Relaxed point defects in BeSnAsP (Cc)

Each is one defect in a periodic cell, named by the atoms that it adds and removes. Nearby atoms may have rearranged, and its site needn't be the most stable one. Unless it was free, the lattice is the bulk crystal's, which may come from another functional.

Si in place of one P atom (As12Be12P11SiSn12, charge +1), loosely relaxed in r2SCAN:
48
Lattice="-3.8721 -7.7935 5.5333 3.8721 -7.7935 -5.5333 7.8281 -3.8967 5.5293" pbc="T T T"
Be 1.957 -8.661 -2.747
Sn 5.884 -8.747 -2.731
Sn 2.119 -4.787 -2.61
P 4.11 -12.461 -1.392
As 3.723 -8.95 -1.343
Be 3.929 -10.781 -0.021
Sn 0.108 -10.663 0.042
Sn 7.949 -10.695 0.037
Be -0.003 -6.882 0.012
Sn 4.021 -6.799 0.088
P 6.097 -14.855 1.31
As 1.769 -14.378 1.384
P 2.256 -10.884 1.372
As 5.722 -10.557 1.367
P 6.139 -7.141 1.416
As 1.776 -6.615 1.411
P 2.058 -3.066 1.431
P 10.039 -10.828 1.474
Sn 6.061 -12.741 2.728
Be 2.146 -12.567 2.714
Sn 5.925 -5.022 2.736
Sn -1.864 -4.861 2.75
Sn 2.074 -8.797 2.761
Be 5.907 -8.788 2.778
Be 1.93 -4.806 2.768
Be 5.867 -16.242 2.911
P 4.141 -16.405 4.141
As 3.883 -12.952 4.084
As -0.197 -8.911 4.064
P 4.182 -8.595 4.131
As 3.744 -5.065 4.142
As 7.65 -16.751 4.154
P 8.102 -12.469 4.174
As 7.68 -8.974 4.176
Si 0.581 -12.437 4.3
Sn 4.077 -10.741 5.412
Be 7.788 -18.558 5.54
Be 3.945 -14.728 5.541
Be 3.935 -6.908 5.489
Sn 0.084 -6.765 5.531
Sn 7.824 -6.76 5.52
Be -0.272 -10.498 5.59
As 1.676 -10.906 6.485
As 5.709 -14.401 6.922
P 6.09 -10.876 6.914
As 5.662 -6.56 6.921
Be 5.82 -12.564 8.243
P 4.136 -12.438 9.661

Si in place of one P atom (As12Be12P11SiSn12, charge +3), relaxed in r2SCAN:
48
Lattice="-3.8721 -7.7935 5.5333 3.8721 -7.7935 -5.5333 7.8281 -3.8967 5.5293" pbc="T T T"
Sn 1.996 -4.866 -2.845
Sn 5.915 -8.825 -2.712
P 4.123 -12.465 -1.387
As 3.691 -8.984 -1.388
Be 3.96 -10.783 -0.028
Sn 0.075 -10.668 -0.023
Sn 7.866 -10.701 -0.016
Be 0.025 -6.878 -0.001
Sn 0.089 -2.867 0.012
Sn 4.048 -6.825 0.075
P 2.217 -10.804 1.336
P 6.083 -14.814 1.42
As 1.699 -14.442 1.416
P 9.96 -10.914 1.38
As 5.68 -10.505 1.41
P 6.142 -7.05 1.439
As 1.809 -6.601 1.374
P 2.181 -3.112 1.406
Be 2.388 -12.546 2.49
Be 5.856 -16.491 2.787
Sn 6.001 -12.685 2.756
Be 9.744 -12.577 2.756
Sn 2.111 -8.756 2.805
Be 5.907 -8.717 2.785
Sn -1.859 -4.88 2.779
Sn 5.951 -4.929 2.803
Be 1.959 -4.818 2.768
Si 0.514 -12.866 3.726
As -0.162 -8.994 4.107
As 3.74 -5.081 4.148
As 7.644 -16.757 4.158
P 4.154 -16.384 4.166
As 3.757 -12.87 4.189
P 8.071 -12.452 4.166
As 7.696 -8.961 4.183
P 4.203 -8.57 4.185
Be 7.77 -18.569 5.502
Be 3.883 -14.709 5.512
Be 3.926 -6.866 5.526
Sn 0.153 -6.765 5.541
Sn 4.06 -10.665 5.551
Be 0.023 -10.437 5.791
As 5.695 -14.358 6.883
P 6.164 -10.886 6.931
As 1.878 -10.539 6.948
As 5.716 -6.594 6.921
Be 5.858 -12.576 8.285
P 4.188 -12.463 9.695

Si in place of one P atom (As12Be12P11SiSn12, charge +2, atomic moments summing to 0.6 μB), relaxed in r2SCAN:
48
Lattice="-3.8721 -7.7935 5.5333 3.8721 -7.7935 -5.5333 7.8281 -3.8967 5.5293" pbc="T T T"
Be 1.946 -8.658 -2.763
Sn 5.882 -8.747 -2.723
Sn 2.15 -4.789 -2.641
P 4.114 -12.444 -1.395
As 3.707 -8.956 -1.351
Be 3.934 -10.776 -0.028
Sn 0.118 -10.669 0.024
Sn 7.95 -10.701 0.046
Be 0.016 -6.886 0.017
Sn 0.007 -2.85 -0.011
Sn 4.04 -6.834 0.104
P 6.089 -14.862 1.313
As 1.765 -14.389 1.377
P 2.259 -10.87 1.379
As 5.717 -10.556 1.382
P 6.156 -7.162 1.436
As 1.795 -6.611 1.411
P 2.065 -3.061 1.429
P 10.052 -10.829 1.477
Be 2.157 -12.577 2.649
Sn 6.04 -12.749 2.712
Sn 5.924 -5.043 2.75
Sn -1.859 -4.854 2.748
Sn 2.095 -8.785 2.773
Be 5.938 -8.803 2.791
Be 1.939 -4.799 2.772
Be 5.867 -16.225 2.932
As 7.658 -16.751 4.149
As 3.848 -12.959 4.13
As -0.191 -8.892 4.056
P 4.206 -8.588 4.144
As 3.744 -5.066 4.15
P 4.139 -16.413 4.156
P 8.081 -12.472 4.168
As 7.722 -8.974 4.195
Si 0.658 -12.446 4.38
Sn 4.09 -10.723 5.429
Be 7.79 -18.558 5.521
Be 3.946 -6.899 5.497
Sn 0.092 -6.748 5.516
Be 3.937 -14.756 5.555
Be -0.262 -10.402 5.633
As 1.672 -10.967 6.442
As 5.736 -14.387 6.925
P 6.11 -10.87 6.915
As 5.671 -6.556 6.918
Be 5.826 -12.551 8.24
P 4.142 -12.436 9.65

Si in place of one P atom (As24Be24P23SiSn24, charge -1), relaxed in r2SCAN:
96
Lattice="-11.7282 0 -5.5279 -0.0559 7.7935 -11.064 -0.0559 -7.7935 -11.064" pbc="T T T"
Sn -9.791 -0.995 -24.883
P -7.678 -0.767 -23.505
Sn -11.702 1.068 -22.174
Be -11.805 -2.983 -22.116
Be -7.918 0.906 -22.111
Sn -3.906 1.011 -22.128
As -10.006 -2.704 -20.736
P -9.621 0.753 -20.732
P -1.818 0.785 -20.741
As -6.109 1.199 -20.749
Sn -9.736 -4.901 -19.362
Sn -5.837 -0.992 -19.369
Be -2.028 -0.895 -19.352
Sn -9.75 2.88 -19.375
Be -9.836 -0.902 -19.339
Be -5.953 2.996 -19.344
P -7.632 -4.673 -17.974
As -8.028 -1.184 -17.981
As -0.246 -1.186 -17.955
P -11.548 -0.779 -17.968
P -3.739 -0.767 -17.975
As -4.151 2.702 -17.999
P -7.659 3.125 -17.971
Be -7.848 -2.979 -16.605
Sn -11.691 -2.888 -16.577
Sn -3.872 -2.882 -16.599
Be -11.778 0.901 -16.584
Be -3.976 0.915 -16.586
Sn -7.782 1.009 -16.595
Be -7.877 4.802 -16.583
Sn -11.682 4.903 -16.598
Sn -3.877 4.883 -16.606
As -9.97 -6.599 -15.217
P -9.546 -3.105 -15.247
P -1.773 -3.118 -15.204
As -6.066 -2.715 -15.204
P -5.681 0.771 -15.208
As -9.981 1.189 -15.204
As -2.169 1.185 -15.219
P -9.58 4.683 -15.205
P -1.79 4.683 -15.186
As -6.075 5.09 -15.212
Be -9.755 -4.78 -13.877
Sn -5.8 -4.907 -13.812
Be -1.999 -4.799 -13.822
Sn -9.724 -1.016 -13.832
Sn -1.921 -0.992 -13.836
Be -5.915 -0.903 -13.819
Sn -5.816 2.89 -13.835
Be -9.815 3.003 -13.82
Be -2.019 2.985 -13.822
Be -5.917 6.896 -13.821
As -8.008 -5.085 -12.457
As -0.203 -5.079 -12.444
P -3.693 -4.667 -12.44
Si -11.433 -4.572 -12.443
As -4.119 -1.19 -12.449
P -7.622 -0.777 -12.44
As -8.014 2.712 -12.444
As -0.216 2.706 -12.448
P -11.515 3.143 -12.437
P -3.72 3.125 -12.438
As -4.128 6.614 -12.439
Be -3.947 -2.989 -11.059
Sn -7.762 -2.897 -11.064
Be -7.848 0.903 -11.054
Sn -11.646 1.012 -11.083
Sn -3.848 1.003 -11.07
Be -3.95 4.806 -11.055
Sn -7.755 4.91 -11.064
Be -0.056 -6.885 -11.049
Be -11.754 -2.941 -10.984
P -5.653 -3.13 -9.682
As -2.17 -2.729 -9.678
P -9.55 0.776 -9.675
P -1.75 0.767 -9.672
As -6.046 1.188 -9.679
P -5.65 4.676 -9.675
As -2.151 5.092 -9.679
As -9.939 -2.685 -9.644
Sn -1.84 -4.905 -8.252
Sn -5.78 -1.014 -8.304
Be -9.774 -0.89 -8.268
Be -1.984 -0.922 -8.293
Sn -1.882 2.893 -8.306
Be -5.877 2.995 -8.29
As -7.971 -1.187 -6.911
As -0.186 -1.198 -6.904
P -11.49 -0.767 -6.901
P -3.684 -0.781 -6.907
As -4.078 2.711 -6.913
Be -3.911 0.901 -5.523
Sn -7.718 1.002 -5.532
P -5.613 0.779 -4.145
As -2.111 1.191 -4.149
Sn -1.874 -1 -2.752

Si in place of one P atom (As24Be24P23SiSn24, atomic moments summing to 0.5 μB), loosely relaxed in r2SCAN:
96
Lattice="-11.7282 0 -5.5279 -0.0559 7.7935 -11.064 -0.0559 -7.7935 -11.064" pbc="T T T"
Sn -9.79 -1.001 -24.873
P -7.673 -0.77 -23.506
Be -11.806 -2.995 -22.116
Be -7.916 0.899 -22.112
Sn -11.702 1.024 -22.147
Sn -3.914 1.004 -22.144
P -1.829 0.77 -20.754
As -6.11 1.197 -20.754
As -10.008 -2.702 -20.74
P -9.612 0.748 -20.73
Sn -9.744 -4.896 -19.368
Sn -5.839 -0.995 -19.372
Be -2.039 -0.898 -19.351
Sn -9.748 2.87 -19.365
Be -5.949 2.996 -19.352
Be -9.836 -0.907 -19.338
P -7.646 -4.664 -17.973
As -8.028 -1.177 -17.984
As -0.254 -1.199 -17.962
P -11.548 -0.776 -17.97
P -3.743 -0.766 -17.976
As -4.155 2.703 -17.994
P -7.652 3.13 -17.974
Be -7.847 -2.967 -16.61
Sn -11.699 -2.886 -16.591
Sn -3.874 -2.885 -16.603
Be -11.78 0.901 -16.583
Be -3.974 0.912 -16.589
Sn -7.78 1.013 -16.598
Be -7.875 4.806 -16.583
Sn -11.682 4.902 -16.595
Sn -3.877 4.891 -16.612
P -9.555 -3.079 -15.251
As -10.001 -6.593 -15.195
P -1.776 -3.124 -15.21
As -6.069 -2.7 -15.212
P -5.677 0.779 -15.213
As -9.98 1.203 -15.212
As -2.172 1.18 -15.213
P -9.578 4.687 -15.206
P -1.772 4.661 -15.216
As -6.072 5.086 -15.214
Be -9.675 -4.738 -13.898
Sn -5.797 -4.891 -13.83
Be -2.004 -4.799 -13.826
Sn -9.711 -0.99 -13.835
Sn -1.921 -1.006 -13.833
Be -5.911 -0.892 -13.824
Sn -5.814 2.891 -13.832
Be -9.813 3.007 -13.82
Be -2.009 2.983 -13.825
Be -5.916 6.891 -13.824
Si -11.45 -4.628 -12.465
As -4.12 -1.188 -12.451
As -4.123 6.6 -12.452
As -7.999 -5.081 -12.443
As -0.211 -5.081 -12.449
P -3.704 -4.666 -12.442
P -7.613 -0.763 -12.441
As -8.012 2.716 -12.446
As -0.215 2.707 -12.446
P -11.514 3.133 -12.441
P -3.712 3.124 -12.444
Be -0.068 -6.879 -11.052
Be -3.948 -2.983 -11.061
Sn -7.741 -2.881 -11.068
Be -7.845 0.913 -11.053
Sn -11.648 1.016 -11.072
Sn -3.849 1.003 -11.072
Be -3.949 4.8 -11.057
Sn -7.756 4.908 -11.062
Be -11.714 -2.86 -10.963
P -5.649 -3.12 -9.673
As -2.172 -2.721 -9.684
P -9.548 0.774 -9.676
P -1.752 0.768 -9.675
As -6.045 1.196 -9.68
P -5.65 4.675 -9.677
As -2.151 5.09 -9.68
As -9.916 -2.694 -9.643
Sn -1.874 -4.913 -8.288
Sn -5.787 -0.999 -8.298
Be -9.773 -0.878 -8.262
Be -1.994 -0.916 -8.299
Sn -1.885 2.892 -8.306
Be -5.882 2.997 -8.287
As -7.982 -1.177 -6.899
As -0.186 -1.189 -6.924
P -11.489 -0.77 -6.903
P -3.689 -0.772 -6.906
As -4.082 2.711 -6.915
Be -3.92 0.909 -5.524
Sn -7.728 1.021 -5.522
As -2.12 1.186 -4.152
P -5.626 0.782 -4.14
Sn -1.864 -1.006 -2.765

Bi in place of one Sn atom (As12Be12BiP12Sn11, charge -1), relaxed in r2SCAN:
48
Lattice="-3.8721 -7.7935 5.5333 3.8721 -7.7935 -5.5333 7.8281 -3.8967 5.5293" pbc="T T T"
Sn 5.933 -8.796 -2.755
Be 1.942 -8.725 -2.77
Bi 2.04 -4.906 -2.753
P 4.127 -12.473 -1.38
As 3.726 -8.969 -1.379
Be 3.894 -10.79 -0.009
Sn 0.083 -10.669 0.007
Sn 7.896 -10.71 0.001
Sn 4.019 -6.775 0.017
Sn 0.071 -2.906 0.017
P 10.01 -11.091 1.284
P 6.105 -14.793 1.401
As 1.772 -14.402 1.375
P 2.204 -10.907 1.386
As 5.682 -10.509 1.377
P 6.11 -7.034 1.406
As 1.782 -6.614 1.376
P 2.203 -3.116 1.395
Be 1.985 -12.59 2.74
Sn -1.848 -4.903 2.742
Be 5.878 -16.473 2.782
Sn 5.992 -12.68 2.796
Sn 2.022 -8.806 2.788
Be 5.807 -8.705 2.76
Sn 5.953 -4.915 2.78
Be 1.942 -4.808 2.75
As 3.753 -12.865 4.117
As 3.724 -5.087 4.129
As 7.66 -16.766 4.155
P 4.169 -16.371 4.164
P 8.113 -12.452 4.16
As -0.186 -8.987 4.168
As 7.47 -8.99 4.245
P 4.134 -8.581 4.162
P 0.463 -12.446 4.273
Be 7.828 -18.61 5.489
Be 3.908 -14.67 5.503
Be 7.807 -10.799 5.544
Sn 4.016 -10.701 5.541
Be 3.915 -6.884 5.522
Sn 0.118 -6.786 5.541
Be 0.06 -10.779 5.572
As 5.684 -14.244 6.818
P 6.12 -10.938 6.934
As 5.698 -6.592 6.919
As 1.835 -10.489 6.959
Be 5.876 -12.59 8.295
P 4.204 -12.5 9.675

Bi in place of one Sn atom (As24Be24BiP24Sn23, charge +1), relaxed in r2SCAN:
96
Lattice="-11.7282 0 -5.5279 -0.0559 7.7935 -11.064 -0.0559 -7.7935 -11.064" pbc="T T T"
Sn -9.77 -1.015 -24.9
P -7.677 -0.78 -23.504
Sn -3.939 0.992 -22.157
Be -11.804 -2.999 -22.113
Be -7.906 0.897 -22.123
Sn -11.703 0.976 -22.101
P -1.815 0.679 -20.789
As -10.007 -2.711 -20.742
P -9.594 0.766 -20.734
As -6.112 1.18 -20.741
Sn -9.742 -4.905 -19.365
Sn -5.849 -1.018 -19.364
Be -9.835 -0.91 -19.352
Sn -9.746 2.884 -19.362
Be -5.964 2.996 -19.375
Be -2.047 -0.933 -19.328
P -7.646 -4.669 -17.972
As -8.042 -1.192 -17.978
As -0.235 -1.197 -17.98
P -11.542 -0.762 -17.982
P -3.752 -0.785 -17.969
P -7.645 3.119 -17.969
As -4.22 2.715 -17.925
Be -11.758 -6.896 -16.599
Be -7.875 -2.993 -16.588
Sn -11.652 -2.884 -16.625
Sn -3.883 -2.901 -16.594
Be -11.773 0.905 -16.588
Be -3.976 0.878 -16.574
Sn -7.787 0.999 -16.597
Be -7.881 4.799 -16.59
Sn -11.676 4.897 -16.598
Sn -3.888 4.937 -16.571
As -9.976 -6.61 -15.212
P -9.576 -3.118 -15.206
P -1.779 -3.127 -15.21
As -6.081 -2.705 -15.212
P -5.684 0.776 -15.207
As -9.98 1.193 -15.212
As -2.18 1.191 -15.209
P -9.578 4.663 -15.21
P -1.778 4.668 -15.209
As -6.094 5.083 -15.205
Sn -5.821 -4.904 -13.841
Be -9.794 -4.806 -13.837
Be -2.017 -4.802 -13.823
Sn -9.715 -0.997 -13.835
Sn -1.914 -1.009 -13.84
Be -5.918 -0.904 -13.822
Sn -5.823 2.89 -13.825
Be -9.814 2.992 -13.819
Be -2.013 2.994 -13.818
Be -5.923 6.889 -13.822
As -0.217 -5.091 -12.45
As -4.111 -1.183 -12.45
As -4.12 6.587 -12.46
As -8.012 -5.088 -12.44
P -11.44 -4.672 -12.392
P -3.721 -4.673 -12.444
P -7.617 -0.767 -12.443
As -8.018 2.705 -12.446
As -0.212 2.707 -12.449
P -11.516 3.123 -12.44
P -3.718 3.122 -12.444
Be -3.977 -2.996 -11.071
Sn -7.756 -2.883 -11.072
Be -7.852 0.906 -11.055
Sn -11.655 1.013 -11.059
Sn -3.863 1.011 -11.067
Be -3.955 4.796 -11.058
Sn -7.755 4.895 -11.067
Be -11.75 -2.972 -11.043
P -5.659 -3.118 -9.679
As -9.946 -2.712 -9.675
As -2.154 -2.605 -9.744
P -9.553 0.772 -9.677
P -1.753 0.781 -9.69
As -6.056 1.195 -9.681
P -5.654 4.665 -9.681
As -2.151 5.081 -9.692
Bi -1.895 -4.893 -8.32
Sn -5.798 -0.997 -8.305
Be -9.785 -0.901 -8.289
Be -1.982 -0.87 -8.265
Sn -1.891 2.892 -8.294
Be -5.889 2.994 -8.288
As -7.99 -1.193 -6.915
As -0.181 -1.181 -6.913
P -11.491 -0.783 -6.914
P -3.698 -0.764 -6.911
As -4.09 2.707 -6.917
Be -3.926 0.91 -5.521
Sn -7.724 1.004 -5.541
P -5.628 0.769 -4.145
As -2.126 1.191 -4.15
Sn -1.864 -1.004 -2.775

Bi in place of one Sn atom (As24Be24BiP24Sn23, atomic moments summing to 0.5 μB), loosely relaxed in r2SCAN:
96
Lattice="-11.7282 0 -5.5279 -0.0559 7.7935 -11.064 -0.0559 -7.7935 -11.064" pbc="T T T"
Sn -9.777 -1.005 -24.901
P -7.681 -0.771 -23.503
Sn -3.92 0.989 -22.157
Be -11.804 -2.988 -22.116
Be -7.905 0.901 -22.115
Sn -11.683 1.005 -22.114
P -1.816 0.64 -20.838
As -10.004 -2.702 -20.742
P -9.595 0.759 -20.723
As -6.105 1.19 -20.75
Sn -9.742 -4.9 -19.367
Sn -5.847 -1.007 -19.37
Be -2.048 -0.925 -19.351
Sn -9.767 2.886 -19.364
Be -5.983 2.999 -19.366
Be -9.832 -0.91 -19.342
P -7.645 -4.669 -17.974
As -8.035 -1.197 -17.972
As -0.242 -1.183 -17.98
P -11.546 -0.766 -17.982
P -3.751 -0.771 -17.973
P -7.67 3.126 -17.976
As -4.281 2.702 -17.914
Be -11.765 -6.908 -16.609
Be -7.872 -2.996 -16.583
Sn -11.678 -2.887 -16.611
Sn -3.88 -2.893 -16.601
Be -11.779 0.903 -16.585
Be -3.997 0.894 -16.573
Sn -7.786 1.005 -16.602
Be -7.884 4.798 -16.585
Sn -11.684 4.9 -16.602
Sn -3.901 4.911 -16.589
As -9.982 -6.599 -15.214
P -9.582 -3.122 -15.213
P -1.78 -3.124 -15.212
As -6.074 -2.705 -15.211
P -5.698 0.762 -15.198
As -9.981 1.193 -15.211
As -2.177 1.2 -15.229
P -9.587 4.666 -15.209
P -1.784 4.661 -15.221
As -6.096 5.09 -15.203
Sn -1.919 -0.997 -13.851
Sn -5.792 -4.9 -13.841
Be -9.773 -4.8 -13.824
Be -2.005 -4.801 -13.823
Sn -9.72 -1.005 -13.834
Be -5.927 -0.907 -13.816
Sn -5.828 2.888 -13.833
Be -9.818 2.993 -13.816
Be -2.023 2.992 -13.824
Be -5.926 6.887 -13.821
As -7.986 -5.098 -12.453
As -0.207 -5.09 -12.452
As -4.118 -1.187 -12.461
As -4.124 6.585 -12.465
P -3.703 -4.671 -12.442
P -7.625 -0.774 -12.437
As -8.018 2.704 -12.443
As -0.23 2.702 -12.447
P -11.522 3.127 -12.437
P -3.727 3.123 -12.446
P -11.346 -4.645 -12.338
Be -3.961 -2.988 -11.072
Sn -7.76 -2.897 -11.074
Be -7.85 0.904 -11.052
Sn -11.654 1.004 -11.066
Sn -3.856 1.003 -11.074
Be -3.955 4.797 -11.058
Sn -7.755 4.9 -11.068
Be -11.72 -2.972 -11.018
P -5.658 -3.124 -9.686
As -9.931 -2.69 -9.652
As -2.166 -2.607 -9.744
P -9.552 0.774 -9.675
P -1.755 0.776 -9.679
As -6.048 1.193 -9.682
P -5.656 4.665 -9.678
As -2.154 5.077 -9.685
Bi -1.873 -4.92 -8.292
Sn -5.79 -1.004 -8.307
Be -9.767 -0.894 -8.279
Be -1.985 -0.886 -8.281
Sn -1.889 2.889 -8.302
Be -5.884 2.991 -8.286
As -7.979 -1.189 -6.905
As -0.185 -1.195 -6.912
P -11.483 -0.785 -6.926
P -3.694 -0.772 -6.91
As -4.082 2.704 -6.915
Be -3.921 0.903 -5.521
Sn -7.721 1.011 -5.531
P -5.623 0.768 -4.143
As -2.12 1.191 -4.149
Sn -1.864 -1.011 -2.783

Ga in place of one Sn atom (As12Be12GaP12Sn11, charge +1), relaxed in r2SCAN:
48
Lattice="-3.8721 -7.7935 5.5333 3.8721 -7.7935 -5.5333 7.8281 -3.8967 5.5293" pbc="T T T"
Sn 5.852 -8.783 -2.873
Be 1.897 -9.051 -2.463
Ga 2.045 -4.998 -2.3
P 4.159 -12.47 -1.383
As 3.774 -8.964 -1.329
Sn 7.821 -10.599 -0.07
Sn 0.169 -10.807 0.014
Be 3.921 -10.808 0.02
Be 0.035 -6.899 0.034
Sn 0.126 -2.903 -0.019
Sn 4.033 -6.779 0.059
P 9.969 -9.974 1.114
As 1.753 -14.357 1.344
P 6.099 -14.795 1.356
P 2.247 -10.926 1.428
As 5.692 -10.522 1.407
P 6.142 -7.038 1.42
As 1.818 -6.617 1.41
P 2.195 -3.126 1.379
Be 5.842 -16.482 2.695
Sn -1.75 -4.866 2.683
Sn 5.973 -4.892 2.739
Sn 5.956 -12.72 2.77
Be 1.963 -12.62 2.797
Sn 2.083 -8.798 2.778
Be 5.901 -8.724 2.783
Be 1.986 -4.801 2.773
Be -1.919 -8.353 3.03
As 7.743 -16.729 3.953
P 4.06 -16.359 3.999
As 3.784 -12.907 4.188
P 0.251 -12.505 4.189
P 8.013 -12.527 4.24
As -0.128 -8.996 4.16
As 7.686 -9.004 4.182
P 4.191 -8.583 4.168
As 3.792 -5.051 4.151
Be 7.838 -18.392 5.438
Be 3.883 -14.789 5.462
Be 0.024 -10.821 5.537
Sn 4.023 -10.698 5.537
Be 3.927 -6.872 5.51
Sn 0.108 -6.775 5.536
As 5.765 -15.335 6.721
P 6.148 -10.93 6.901
As 1.818 -10.51 6.893
As 5.742 -6.55 6.863
P 4.14 -12.425 9.737

Ga in place of one Sn atom (As24Be24GaP24Sn23, charge -1), relaxed in r2SCAN:
96
Lattice="-11.7282 0 -5.5279 -0.0559 7.7935 -11.064 -0.0559 -7.7935 -11.064" pbc="T T T"
Sn -9.785 -1.005 -24.902
P -7.68 -0.772 -23.511
Sn -11.727 1.049 -22.165
Be -7.909 0.905 -22.117
Sn -3.869 1.022 -22.093
P -9.629 0.776 -20.753
As -10.007 -2.701 -20.745
P -1.803 0.877 -20.671
As -6.103 1.2 -20.75
Sn -9.756 -4.898 -19.364
Sn -5.847 -0.996 -19.373
Be -9.855 -0.897 -19.351
Be -2.038 -0.864 -19.368
Sn -9.743 2.89 -19.367
Be -5.904 2.985 -19.332
As -4.03 2.695 -18.064
P -7.652 -4.668 -17.973
As -8.043 -1.186 -17.983
As -0.247 -1.18 -17.978
P -11.557 -0.788 -17.962
P -3.747 -0.762 -17.98
P -7.636 3.125 -17.977
Be -7.886 -2.989 -16.586
Be -0.083 -2.985 -16.59
Sn -11.734 -2.899 -16.56
Sn -3.884 -2.885 -16.611
Be -11.782 0.898 -16.585
Be -3.978 0.937 -16.615
Sn -7.781 1.008 -16.603
Be -7.873 4.799 -16.584
Sn -11.687 4.905 -16.603
Sn -3.871 4.856 -16.643
As -9.986 -6.594 -15.209
P -9.596 -3.129 -15.215
P -1.789 -3.127 -15.212
As -6.08 -2.704 -15.213
P -5.678 0.776 -15.218
As -9.977 1.191 -15.211
As -2.182 1.195 -15.22
P -9.586 4.668 -15.212
P -1.785 4.666 -15.218
As -6.058 5.088 -15.225
Sn -5.824 -4.903 -13.826
Be -9.858 -4.789 -13.804
Be -2.019 -4.8 -13.816
Sn -9.724 -1.011 -13.84
Sn -1.918 -1 -13.842
Be -5.908 -0.9 -13.819
Sn -5.817 2.895 -13.841
Be -9.819 2.994 -13.818
Be -2.014 2.993 -13.824
Be -5.907 6.887 -13.819
P -11.626 -4.667 -12.515
As -8.034 -5.085 -12.448
As -0.218 -5.086 -12.441
P -3.725 -4.667 -12.435
As -4.108 -1.202 -12.441
P -7.623 -0.773 -12.446
As -8.012 2.706 -12.449
As -0.211 2.705 -12.447
P -11.528 3.128 -12.44
P -3.72 3.127 -12.441
As -4.11 6.623 -12.431
Sn -7.756 -2.891 -11.063
Be -7.852 0.902 -11.054
Sn -11.659 0.999 -11.079
Sn -3.854 1.001 -11.075
Be -3.948 4.807 -11.054
Sn -7.755 4.903 -11.072
Be -0.082 -6.886 -11.032
Be -3.921 -2.997 -11.025
P -5.654 -3.132 -9.674
As -9.962 -2.709 -9.685
P -9.561 0.773 -9.678
P -1.76 0.757 -9.678
As -6.048 1.19 -9.682
P -5.657 4.669 -9.677
As -2.149 5.101 -9.676
As -2.157 -2.825 -9.593
Ga -1.88 -4.915 -8.303
Sn -5.787 -1.009 -8.306
Be -9.799 -0.906 -8.286
Be -1.998 -0.944 -8.312
Sn -1.894 2.889 -8.316
Be -5.888 2.992 -8.287
As -7.988 -1.193 -6.919
As -0.193 -1.203 -6.924
P -11.505 -0.763 -6.902
P -3.691 -0.782 -6.911
As -4.084 2.701 -6.915
Be -0.031 -3.027 -5.55
Be -3.922 0.895 -5.525
Sn -7.732 1.002 -5.536
As -2.122 1.192 -4.15
P -5.63 0.772 -4.146
Sn -1.872 -1.011 -2.778

V in place of one Sn atom (As12Be12P12Sn11V, charge +1), loosely relaxed in r2SCAN:
48
Lattice="-3.8721 -7.7935 5.5333 3.8721 -7.7935 -5.5333 7.8281 -3.8967 5.5293" pbc="T T T"
Sn 5.94 -8.789 -2.764
V 2.051 -4.926 -2.779
Be 1.945 -8.706 -2.737
P 4.144 -12.472 -1.378
As 3.737 -8.979 -1.383
Be 0.018 -14.67 0.014
Be 3.901 -10.79 -0.007
Sn 0.091 -10.742 0.035
Sn 7.901 -10.654 0.022
Be 0.031 -6.935 -0.011
Sn 3.952 -6.778 -0.02
Sn 0.155 -2.893 -0.015
P 6.124 -14.801 1.384
As 1.815 -14.406 1.375
P 2.214 -10.9 1.392
As 5.69 -10.523 1.385
P 6.079 -6.988 1.366
As 1.793 -6.6 1.395
P 2.228 -3.104 1.396
P 10.002 -10.788 1.485
Be 5.86 -16.497 2.74
Be 1.954 -12.595 2.738
Be 5.851 -8.704 2.722
Sn 5.944 -12.709 2.774
Sn 2.085 -8.792 2.769
Be -1.927 -8.681 2.784
Sn -1.819 -4.907 2.762
Sn 5.958 -4.89 2.763
Be 1.975 -4.785 2.772
P 0.106 -12.475 4.031
As 7.849 -8.954 3.996
As 7.664 -16.788 4.124
As -0.126 -8.954 4.138
P 4.172 -16.367 4.15
As 3.74 -12.875 4.164
P 8.048 -12.527 4.164
P 4.195 -8.57 4.154
As 3.78 -5.056 4.168
Be 3.905 -14.693 5.523
Be 0.011 -10.763 5.51
Sn 4.029 -10.681 5.528
Be 3.95 -6.88 5.52
Sn 0.149 -6.784 5.539
P 6.148 -10.917 6.889
As 1.815 -10.52 6.883
As 5.76 -6.614 6.876
As 5.727 -14.571 7.046
P 4.193 -12.463 9.685

V in place of one Sn atom (As12Be12P12Sn11V, charge -1, atomic moments summing to 1.8 μB), loosely relaxed in r2SCAN:
48
Lattice="-3.8721 -7.7935 5.5333 3.8721 -7.7935 -5.5333 7.8281 -3.8967 5.5293" pbc="T T T"
Sn 5.936 -8.8 -2.763
Be 1.949 -8.689 -2.77
V 2.066 -4.919 -2.768
P 4.14 -12.478 -1.387
As 3.736 -8.966 -1.381
Be 3.904 -10.787 -0.016
Sn 0.054 -10.697 0.045
Sn 7.943 -10.676 0.041
Sn 3.993 -6.746 -0.031
Sn 0.121 -2.939 -0.049
P 6.116 -14.798 1.391
As 1.801 -14.408 1.376
P 2.208 -10.906 1.38
As 5.696 -10.513 1.368
P 6.093 -7.009 1.378
As 1.794 -6.617 1.37
P 2.215 -3.106 1.379
P 10.019 -10.833 1.455
Be 1.971 -4.799 2.749
Be 5.868 -16.496 2.76
Sn 5.966 -12.688 2.775
Be 1.952 -12.588 2.761
Sn 2.072 -8.799 2.763
Be 5.878 -8.706 2.76
Sn -1.839 -4.898 2.761
Sn 5.969 -4.909 2.77
As 7.758 -8.982 4.046
As 3.757 -12.875 4.145
P 0.189 -12.465 4.089
As -0.137 -8.961 4.142
As 7.668 -16.771 4.152
P 4.166 -16.374 4.159
P 8.07 -12.499 4.158
P 4.174 -8.577 4.154
As 3.767 -5.056 4.154
Be 7.811 -18.593 5.538
Be 3.947 -14.679 5.54
Be 0.034 -10.796 5.504
Be 7.833 -10.775 5.492
Sn 4.031 -10.69 5.53
Be 3.945 -6.88 5.521
Sn 0.136 -6.787 5.539
P 6.14 -10.911 6.908
As 1.824 -10.518 6.907
As 5.759 -6.608 6.89
As 5.714 -14.498 7.003
Be 5.884 -12.605 8.28
P 4.2 -12.477 9.687
